Relaxed structures: P63mc GaN(10-10) on 6H SiC(0001)B

2 cells of GaN(10-10) on 4 of SiC(0001)B, with [1-213] along [11-20]; the film is strained by +2.7% and −3.4% in the plane and +0.5% along its normal. The learned potential PET-MAD placed the film on the substrate, for up to three pairs of terminations. DFT then relaxed up to 6 Å on each side of the interface, with the rest of the substrate held and the rest of the film rigid, and the same atoms of each slab alone.

The interface (36 C, 28 Ga, 28 N and 36 Si atoms), relaxed in r2SCAN+rVV10:
128
Lattice="6.1485 0 0 -3.0743 5.3248 0 0 0 53.76" pbc="T T F"
Si 0.003 1.832 6.752
Si -1.491 4.412 6.752
Si 1.49 4.412 6.753
C -0.001 0.001 6.975
C -1.518 2.674 7.006
C 1.524 2.672 7.004
C -0.001 5.307 7.004
Si 3.074 0.032 8.867
Si 1.565 2.648 8.866
Si 4.585 2.648 8.867
Si 0 0.001 8.978
C 0 1.78 9.513
C 3.074 1.776 9.532
C -1.533 4.436 9.513
C 1.532 4.436 9.513
Si 0 1.775 11.414
Si 3.074 1.775 11.414
Si -1.537 4.437 11.414
Si 1.537 4.437 11.414
C 1.537 0.887 12.04
C 4.611 0.887 12.04
C 0 3.55 12.04
C 3.074 3.55 12.04
Si 1.537 0.887 13.925
Si 4.611 0.887 13.925
Si 0 3.55 13.925
Si 3.074 3.55 13.925
C 0 0 14.55
C 3.074 0 14.55
C -1.537 2.662 14.55
C 1.537 2.662 14.55
Si 0 0 16.441
Si 3.074 0 16.441
Si -1.537 2.662 16.441
Si 1.537 2.662 16.441
C 1.537 0.887 17.072
C 4.611 0.887 17.072
C 0 3.55 17.072
C 3.074 3.55 17.072
Si 1.537 0.887 18.956
Si 4.611 0.887 18.956
Si 0 3.55 18.956
Si 3.074 3.55 18.956
C 0 1.775 19.583
C 3.074 1.775 19.583
C -1.537 4.437 19.583
C 1.537 4.437 19.583
Si 0 1.775 21.468
Si 3.074 1.775 21.468
Si -1.537 4.437 21.468
Si 1.537 4.437 21.468
C 0 0 22.093
C 3.074 0 22.093
C -1.537 2.662 22.093
C 1.537 2.662 22.093
Si -1.545 2.683 23.974
Si 1.538 2.663 23.977
Si -3.06 5.309 23.974
Si -0.007 5.321 24.006
C -0.02 1.764 24.522
C 3.084 1.787 24.611
C 1.552 4.44 24.611
C -1.539 4.436 24.718
Si -0.084 1.728 26.345
Si 3.121 1.747 26.486
Si 1.535 4.492 26.486
Si -1.523 4.446 26.717
C 1.491 0.992 27.073
C 0.067 3.459 27.073
C 4.621 0.893 27.158
C 2.999 3.507 27.286
Si 1.324 2.541 28.093
Ga 4.54 0.848 29.339
Ga 3.238 3.647 29.519
N -0.148 5.242 29.605
N 1.501 2.644 29.739
N 4.527 2.553 30.359
N 2.935 5.309 30.359
Ga 1.614 0.864 30.499
Ga 0.016 3.632 30.498
Ga 3.878 2.227 32.225
Ga 2.328 4.912 32.225
N 2.172 1.262 32.305
N 0.639 3.917 32.305
N 5.246 1.257 33.19
Ga 0.805 2.243 33.214
N 3.706 3.917 33.171
Ga -0.732 4.905 33.215
Ga 4.653 0.913 35.026
N 1.407 2.592 35.013
Ga 3.116 3.575 35.026
N -0.131 5.254 35.013
Ga 1.578 0.915 35.965
N 4.482 2.59 35.977
Ga 0.041 3.577 35.965
N 2.945 5.253 35.977
N 2.175 1.26 37.784
Ga 3.884 2.244 37.796
N 0.638 3.923 37.784
Ga 2.347 4.907 37.796
N 5.251 1.259 38.748
Ga 0.809 2.246 38.735
N 3.714 3.921 38.748
Ga -0.728 4.909 38.735
Ga 4.653 0.913 40.567
N 1.407 2.592 40.554
Ga 3.116 3.575 40.567
N -0.131 5.254 40.554
Ga 1.578 0.915 41.506
N 4.482 2.59 41.518
Ga 0.041 3.577 41.506
N 2.945 5.253 41.518
N 2.183 1.265 43.327
Ga 3.895 2.254 43.348
N 0.646 3.927 43.327
Ga 2.358 4.916 43.348
Ga 0.79 2.236 44.223
Ga -0.747 4.898 44.223
N 5.246 1.259 44.287
N 3.709 3.921 44.287
N 1.426 2.603 46.113
N -0.111 5.266 46.113
Ga 4.666 0.923 46.195
Ga 3.129 3.585 46.195
Ga 1.418 0.824 46.748
Ga -0.119 3.487 46.748
N 4.485 2.592 47.03
N 2.948 5.254 47.03

The strained slab of P63mc GaN(10-10) alone (28 Ga and 28 N atoms), relaxed in r2SCAN+rVV10:
56
Lattice="6.1485 0 0 -3.0743 5.3248 0 0 0 30.72" pbc="T T F"
N 1.417 2.598 6.601
N -0.12 5.26 6.601
Ga 4.503 0.829 6.869
Ga 2.966 3.491 6.869
Ga 1.599 0.928 7.424
Ga 0.062 3.59 7.424
N 4.507 2.607 7.512
N 2.97 5.269 7.512
N 2.177 1.262 9.342
N 0.64 3.924 9.342
Ga 3.87 2.239 9.397
Ga 2.333 4.902 9.397
N 5.261 1.267 10.3
Ga 0.827 2.257 10.275
N 3.724 3.93 10.3
Ga -0.711 4.92 10.275
Ga 4.656 0.918 12.121
N 1.41 2.597 12.108
Ga 3.119 3.581 12.121
N -0.128 5.26 12.108
Ga 1.581 0.92 13.06
N 4.485 2.596 13.072
Ga 0.044 3.583 13.06
N 2.948 5.258 13.072
N 2.178 1.266 14.879
Ga 3.888 2.25 14.892
N 0.641 3.928 14.879
Ga 2.35 4.912 14.892
N 5.254 1.264 15.843
Ga 0.813 2.252 15.831
N 3.717 3.927 15.843
Ga -0.725 4.914 15.831
N 1.41 2.597 17.65
N -0.128 5.26 17.65
Ga 4.656 0.918 17.662
Ga 3.119 3.581 17.662
Ga 1.581 0.92 18.601
N 4.485 2.596 18.614
Ga 0.044 3.583 18.601
N 2.948 5.258 18.614
N 2.186 1.27 20.422
Ga 3.898 2.26 20.443
N 0.649 3.933 20.422
Ga 2.361 4.922 20.443
Ga 0.793 2.241 21.318
Ga -0.744 4.904 21.318
N 5.249 1.264 21.382
N 3.712 3.927 21.382
N 1.429 2.609 23.209
N -0.108 5.271 23.209
Ga 4.669 0.928 23.291
Ga 3.132 3.591 23.291
Ga 1.422 0.83 23.844
Ga -0.116 3.492 23.844
N 4.488 2.597 24.125
N 2.951 5.26 24.125

The interface (36 C, 28 Ga, 28 N and 36 Si atoms), relaxed in r2SCAN+rVV10:
128
Lattice="6.1485 0 0 -3.0743 5.3248 0 0 0 53.76" pbc="T T F"
Si 1.538 0.93 6.734
Si 0.037 3.525 6.734
Si 3.036 3.524 6.733
C 0.026 1.786 7.019
C 3.053 1.784 7.016
C -1.538 4.434 6.981
C 1.537 4.404 7.018
Si -0.006 1.771 8.902
Si 3.081 1.769 8.9
Si 1.538 4.443 8.9
Si -1.538 4.436 8.992
C 3.078 0 9.534
C 6.144 0.002 9.534
C 4.61 2.658 9.534
C 1.538 2.662 9.553
Si 0 0 11.439
Si 3.074 0 11.439
Si -1.537 2.662 11.439
Si 1.537 2.662 11.439
C 0 1.775 12.07
C 3.074 1.775 12.07
C -1.537 4.437 12.07
C 1.537 4.437 12.07
Si 0 1.775 13.955
Si 3.074 1.775 13.955
Si -1.537 4.437 13.955
Si 1.537 4.437 13.955
C 1.537 0.887 14.581
C 4.611 0.887 14.581
C 0 3.55 14.581
C 3.074 3.55 14.581
Si 1.537 0.887 16.467
Si 4.611 0.887 16.467
Si 0 3.55 16.467
Si 3.074 3.55 16.467
C 0 0 17.091
C 3.074 0 17.091
C -1.537 2.662 17.091
C 1.537 2.662 17.091
Si 0 0 18.982
Si 3.074 0 18.982
Si -1.537 2.662 18.982
Si 1.537 2.662 18.982
C 1.537 0.887 19.613
C 4.611 0.887 19.613
C 0 3.55 19.613
C 3.074 3.55 19.613
Si 1.537 0.887 21.498
Si 4.611 0.887 21.498
Si 0 3.55 21.498
Si 3.074 3.55 21.498
C 0 1.775 22.124
C 3.074 1.775 22.124
C -1.537 4.437 22.124
C 1.537 4.437 22.124
Si -0.012 1.76 24.024
Si 3.079 1.772 23.965
Si -1.56 4.45 24.023
Si 1.544 4.455 24.024
C 1.553 2.653 24.527
C 3.054 0.016 24.629
C 4.587 2.671 24.628
C -3.073 5.323 24.75
Si 1.612 2.619 26.341
Si 3.074 0.048 26.514
Si 4.569 2.637 26.513
Si 6.129 0.011 26.774
C 0.032 1.879 27.072
C 1.463 4.357 27.072
C 3.054 1.787 27.21
C -1.421 4.37 27.343
Si 0.286 3.384 28.149
Ga 2.743 1.966 29.313
N 5.616 0.307 29.621
Ga -1.999 4.704 29.552
N 0.929 3.013 29.664
N 2.519 0.359 30.386
N 4.022 2.963 30.386
Ga -0.435 1.934 30.512
Ga 1.181 4.734 30.512
Ga 1.892 0.697 32.244
Ga 3.416 3.336 32.244
N 0.189 1.673 32.319
N 1.719 4.324 32.319
Ga 4.971 0.679 33.233
N 3.261 1.665 33.211
Ga 0.344 3.35 33.228
N -1.363 4.335 33.194
N 5.566 0.337 35.03
Ga 2.662 2.01 35.043
N 0.955 2.999 35.03
Ga -1.95 4.673 35.043
N 2.491 0.335 35.994
Ga -0.411 2.012 35.982
N 4.029 2.997 35.994
Ga 1.126 4.675 35.982
Ga 1.893 0.679 37.814
N 0.186 1.668 37.801
Ga 3.43 3.342 37.814
N 1.724 4.33 37.801
Ga 4.969 0.681 38.753
N 3.26 1.666 38.765
Ga 0.357 3.343 38.753
N -1.351 4.328 38.765
N 5.566 0.337 40.572
Ga 2.662 2.01 40.584
N 0.955 2.999 40.572
Ga -1.95 4.673 40.584
N 2.491 0.335 41.536
Ga -0.411 2.012 41.523
N 4.029 2.997 41.536
Ga 1.126 4.675 41.523
N 0.194 1.663 43.344
N 1.731 4.325 43.344
Ga 1.907 0.675 43.365
Ga 3.444 3.337 43.365
Ga 4.95 0.693 44.24
Ga 0.338 3.355 44.24
N 3.257 1.67 44.304
N -1.354 4.333 44.304
N 5.586 0.326 46.131
N 0.975 2.988 46.131
Ga 2.677 2.004 46.213
Ga -1.935 4.666 46.213
Ga -0.57 2.105 46.766
Ga 0.967 4.767 46.766
N 2.494 0.333 47.047
N 4.031 2.995 47.047

The interface (36 C, 28 Ga, 28 N and 36 Si atoms), relaxed in r2SCAN+rVV10:
128
Lattice="6.1485 0 0 -3.0743 5.3248 0 0 0 56" pbc="T T F"
C -1.537 4.437 7.592
Si 4.612 0.888 8.231
Si 1.535 0.819 8.48
Si -0.059 3.586 8.483
Si 3.133 3.585 8.482
C -0.014 1.767 8.941
C 3.088 1.767 8.937
C 1.537 4.454 8.94
C -1.537 4.438 9.298
Si -0.007 1.772 10.913
Si 3.079 1.77 10.911
Si 1.537 4.445 10.911
Si -1.538 4.436 11.08
C 1.536 2.662 11.514
C 3.091 0.009 11.563
C 6.13 0.011 11.564
C 4.609 2.641 11.565
Si 0 0 13.457
Si 3.074 0 13.457
Si -1.537 2.662 13.457
Si 1.537 2.662 13.457
C 0 1.775 14.088
C 3.074 1.775 14.088
C -1.537 4.437 14.088
C 1.537 4.437 14.088
Si 0 1.775 15.973
Si 3.074 1.775 15.973
Si -1.537 4.437 15.973
Si 1.537 4.437 15.973
C 1.537 0.887 16.599
C 4.611 0.887 16.599
C 0 3.55 16.599
C 3.074 3.55 16.599
Si 1.537 0.887 18.485
Si 4.611 0.887 18.485
Si 0 3.55 18.485
Si 3.074 3.55 18.485
C 0 0 19.109
C 3.074 0 19.109
C -1.537 2.662 19.109
C 1.537 2.662 19.109
Si 0 0 21
Si 3.074 0 21
Si -1.537 2.662 21
Si 1.537 2.662 21
C 1.537 0.887 21.631
C 4.611 0.887 21.631
C 0 3.55 21.631
C 3.074 3.55 21.631
Si 1.537 0.887 23.516
Si 4.611 0.887 23.516
Si 0 3.55 23.516
Si 3.074 3.55 23.516
C 0.004 1.777 24.137
C -1.533 4.432 24.126
C 1.535 4.431 24.131
C 3.068 1.786 24.154
Si 0.012 1.786 26.035
Si -1.521 4.42 26.007
Si 1.526 4.417 26.018
Si 3.056 1.81 26.067
C 3.08 0.019 26.599
C 3.079 5.309 26.571
C -1.513 2.653 26.662
C 1.499 2.681 26.749
Si 3.055 0.059 28.45
Si 3.085 5.231 28.404
Si 4.634 2.622 28.569
Si 1.483 2.717 28.889
C 3.105 1.789 29.127
C -1.481 4.419 29.076
C -0.071 1.543 29.281
N -0.113 0.958 30.762
N 1.463 3.38 30.796
Ga 3.104 2.305 31.049
Ga -1.575 5.024 30.955
Ga 1.577 5.105 31.667
N 2.897 0.621 31.925
Ga 0.069 2.524 31.855
N -1.704 3.363 31.931
N 2.166 4.771 33.562
Ga 2.328 1.056 33.71
N 0.644 2.087 33.656
Ga 3.847 3.748 33.709
Ga 5.406 1.098 34.584
N 3.689 2.063 34.631
Ga 0.813 3.775 34.586
N -0.919 4.715 34.644
N -0.148 0.751 36.419
Ga 3.095 2.425 36.432
N 1.389 3.413 36.419
Ga -1.516 5.087 36.432
N 2.925 0.749 37.383
Ga 0.022 2.426 37.371
N -1.686 3.411 37.383
Ga 1.559 5.089 37.371
Ga 2.327 1.093 39.203
N 0.62 2.082 39.19
Ga 3.864 3.756 39.203
N 2.157 4.744 39.19
Ga 5.402 1.095 40.142
Ga 0.791 3.757 40.142
N 3.694 2.08 40.154
N -0.918 4.742 40.154
N -0.148 0.751 41.961
Ga 3.095 2.425 41.973
N 1.389 3.413 41.961
Ga -1.516 5.087 41.973
N 2.925 0.749 42.925
Ga 0.022 2.426 42.913
N -1.686 3.411 42.925
Ga 1.559 5.089 42.913
N 0.628 2.077 44.733
N 2.165 4.739 44.733
Ga 2.341 1.089 44.754
Ga 3.878 3.751 44.754
Ga 5.383 1.107 45.629
Ga 0.772 3.769 45.629
N 3.691 2.084 45.693
N -0.92 4.747 45.693
N -0.129 0.74 47.52
N 1.409 3.402 47.52
Ga 3.111 2.418 47.602
Ga -1.501 5.08 47.602
Ga -0.136 2.519 48.155
Ga 1.401 5.181 48.155
N 2.928 0.747 48.436
N -1.683 3.409 48.436
